Relaxed structures: MgHgO2

A uniaxial stress strained MgHgO2 along [1-100]. Positive strain is tensile. Indices refer to the conventional cell of the ordered crystal (R-3m). The atoms and the rest of the lattice relaxed, so that the only stress is the imposed one.

MgHgO2 (R-3m), relaxed in HSE06 (VASP):
{"group": "R-3m", "cell": {"a": 3.217, "c": 18.066}, "sites": [["Hg", "3b", 0, 0, 0.5], ["Mg", "3a", 0, 0, 0], ["O", "6c", 0, 0, 0.3903]]}

MgHgO2 (R-3m), relaxed in PBEsol (VASP):
{"group": "R-3m", "cell": {"a": 3.198, "c": 18.061}, "sites": [["Hg", "3b", 0, 0, 0.5], ["Mg", "3a", 0, 0, 0], ["O", "6c", 0, 0, 0.3898]]}

MgHgO2 (R-3m), relaxed in SCAN+rVV10 (VASP):
{"group": "R-3m", "cell": {"a": 3.175, "c": 18.025}, "sites": [["Hg", "3b", 0, 0, 0.5], ["Mg", "3a", 0, 0, 0], ["O", "6c", 0, 0, 0.3898]]}

MgHgO2 (R-3m), -1% uniaxial strain along [1-100], relaxed in HSE06 (VASP):
{"group": "C2/m", "cell": {"a": 5.516, "b": 3.227, "c": 6.314, "beta": 107.34}, "sites": [["Hg", "2d", 0, 0.5, 0.5], ["Mg", "2a", 0, 0, 0], ["O", "4i", 0.1079, 0.5, 0.8287]]}

MgHgO2 (R-3m), -1% uniaxial strain along [1-100], relaxed in PBEsol (VASP):
{"group": "C2/m", "cell": {"a": 5.484, "b": 3.208, "c": 6.305, "beta": 107.09}, "sites": [["Hg", "2d", 0, 0.5, 0.5], ["Mg", "2a", 0, 0, 0], ["O", "4i", 0.1085, 0.5, 0.8301]]}

MgHgO2 (R-3m), -1% uniaxial strain along [1-100], relaxed in r2SCAN (VASP):
{"group": "C2/m", "cell": {"a": 5.48, "b": 3.206, "c": 6.334, "beta": 107.37}, "sites": [["Hg", "2d", 0, 0.5, 0.5], ["Mg", "2a", 0, 0, 0], ["O", "4i", 0.1074, 0.5, 0.8301]]}

MgHgO2 (R-3m), -1% uniaxial strain along [1-100], relaxed in SCAN+rVV10 (VASP):
{"group": "C2/m", "cell": {"a": 5.445, "b": 3.186, "c": 6.291, "beta": 107.07}, "sites": [["Hg", "2d", 0, 0.5, 0.5], ["Mg", "2a", 0, 0, 0], ["O", "4i", 0.1083, 0.5, 0.8301]]}

MgHgO2 (R-3m), +1% uniaxial strain along [1-100], relaxed in HSE06 (VASP):
{"group": "C2/m", "cell": {"a": 5.628, "b": 3.208, "c": 6.298, "beta": 107.19}, "sites": [["Hg", "2d", 0, 0.5, 0.5], ["Mg", "2a", 0, 0, 0], ["O", "4i", 0.1103, 0.5, 0.8294]]}

MgHgO2 (R-3m), +1% uniaxial strain along [1-100], relaxed in PBEsol (VASP):
{"group": "C2/m", "cell": {"a": 5.595, "b": 3.189, "c": 6.29, "beta": 107.02}, "sites": [["Hg", "2d", 0, 0.5, 0.5], ["Mg", "2a", 0, 0, 0], ["O", "4i", 0.1115, 0.5, 0.8308]]}

MgHgO2 (R-3m), +1% uniaxial strain along [1-100], relaxed in r2SCAN (VASP):
{"group": "C2/m", "cell": {"a": 5.591, "b": 3.186, "c": 6.308, "beta": 106.91}, "sites": [["Hg", "2d", 0, 0.5, 0.5], ["Mg", "2a", 0, 0, 0], ["O", "4i", 0.1115, 0.5, 0.8307]]}

MgHgO2 (R-3m), +1% uniaxial strain along [1-100], relaxed in SCAN+rVV10 (VASP):
{"group": "C2/m", "cell": {"a": 5.555, "b": 3.167, "c": 6.277, "beta": 107.01}, "sites": [["Hg", "2d", 0, 0.5, 0.5], ["Mg", "2a", 0, 0, 0], ["O", "4i", 0.1113, 0.5, 0.8308]]}

MgHgO2 (R-3m), +2% uniaxial strain along [1-100], relaxed in HSE06 (VASP):
{"group": "C2/m", "cell": {"a": 5.684, "b": 3.199, "c": 6.295, "beta": 107.26}, "sites": [["Hg", "2d", 0, 0.5, 0.5], ["Mg", "2a", 0, 0, 0], ["O", "4i", 0.1106, 0.5, 0.8297]]}

MgHgO2 (R-3m), +2% uniaxial strain along [1-100], relaxed in PBEsol (VASP):
{"group": "C2/m", "cell": {"a": 5.65, "b": 3.18, "c": 6.284, "beta": 107.04}, "sites": [["Hg", "2d", 0, 0.5, 0.5], ["Mg", "2a", 0, 0, 0], ["O", "4i", 0.1125, 0.5, 0.8311]]}

MgHgO2 (R-3m), +2% uniaxial strain along [1-100], relaxed in r2SCAN (VASP):
{"group": "C2/m", "cell": {"a": 5.646, "b": 3.178, "c": 6.303, "beta": 106.93}, "sites": [["Hg", "2d", 0, 0.5, 0.5], ["Mg", "2a", 0, 0, 0], ["O", "4i", 0.1123, 0.5, 0.8311]]}

MgHgO2 (R-3m), +2% uniaxial strain along [1-100], relaxed in SCAN+rVV10 (VASP):
{"group": "C2/m", "cell": {"a": 5.61, "b": 3.158, "c": 6.276, "beta": 107.15}, "sites": [["Hg", "2d", 0, 0.5, 0.5], ["Mg", "2a", 0, 0, 0], ["O", "4i", 0.1117, 0.5, 0.8312]]}

MgHgO2 (R-3m), +2% uniaxial strain along [1-100], other dimensions held, relaxed in HSE06 (VASP):
{"group": "C2/m", "cell": {"a": 5.684, "b": 3.217, "c": 6.313, "beta": 107.46}, "sites": [["Hg", "2d", 0, 0.5, 0.5], ["Mg", "2a", 0, 0, 0], ["O", "4i", 0.1097, 0.5, 0.8295]]}

MgHgO2 (R-3m), +2% uniaxial strain along [1-100], other dimensions held, relaxed in PBEsol (VASP):
{"group": "C2/m", "cell": {"a": 5.65, "b": 3.198, "c": 6.308, "beta": 107.37}, "sites": [["Hg", "2d", 0, 0.5, 0.5], ["Mg", "2a", 0, 0, 0], ["O", "4i", 0.1109, 0.5, 0.8309]]}

MgHgO2 (R-3m), +2% uniaxial strain along [1-100], other dimensions held, relaxed in r2SCAN (VASP):
{"group": "C2/m", "cell": {"a": 5.646, "b": 3.196, "c": 6.327, "beta": 107.31}, "sites": [["Hg", "2d", 0, 0.5, 0.5], ["Mg", "2a", 0, 0, 0], ["O", "4i", 0.1106, 0.5, 0.8309]]}

MgHgO2 (R-3m), +2% uniaxial strain along [1-100], other dimensions held, relaxed in SCAN+rVV10 (VASP):
{"group": "C2/m", "cell": {"a": 5.61, "b": 3.175, "c": 6.293, "beta": 107.29}, "sites": [["Hg", "2d", 0, 0.5, 0.5], ["Mg", "2a", 0, 0, 0], ["O", "4i", 0.1108, 0.5, 0.831]]}

MgHgO2 (R-3m), +2% uniaxial strain along [1-100], other dimensions held, relaxed in PBEsol+D3(BJ) (SIESTA):
{"group": "C2/m", "cell": {"a": 5.58, "b": 3.159, "c": 6.296, "beta": 107.18}, "sites": [["Hg", "2d", 0, 0.5, 0.5], ["Mg", "2a", 0, 0, 0], ["O", "4i", 0.1112, 0.5, 0.8299]]}
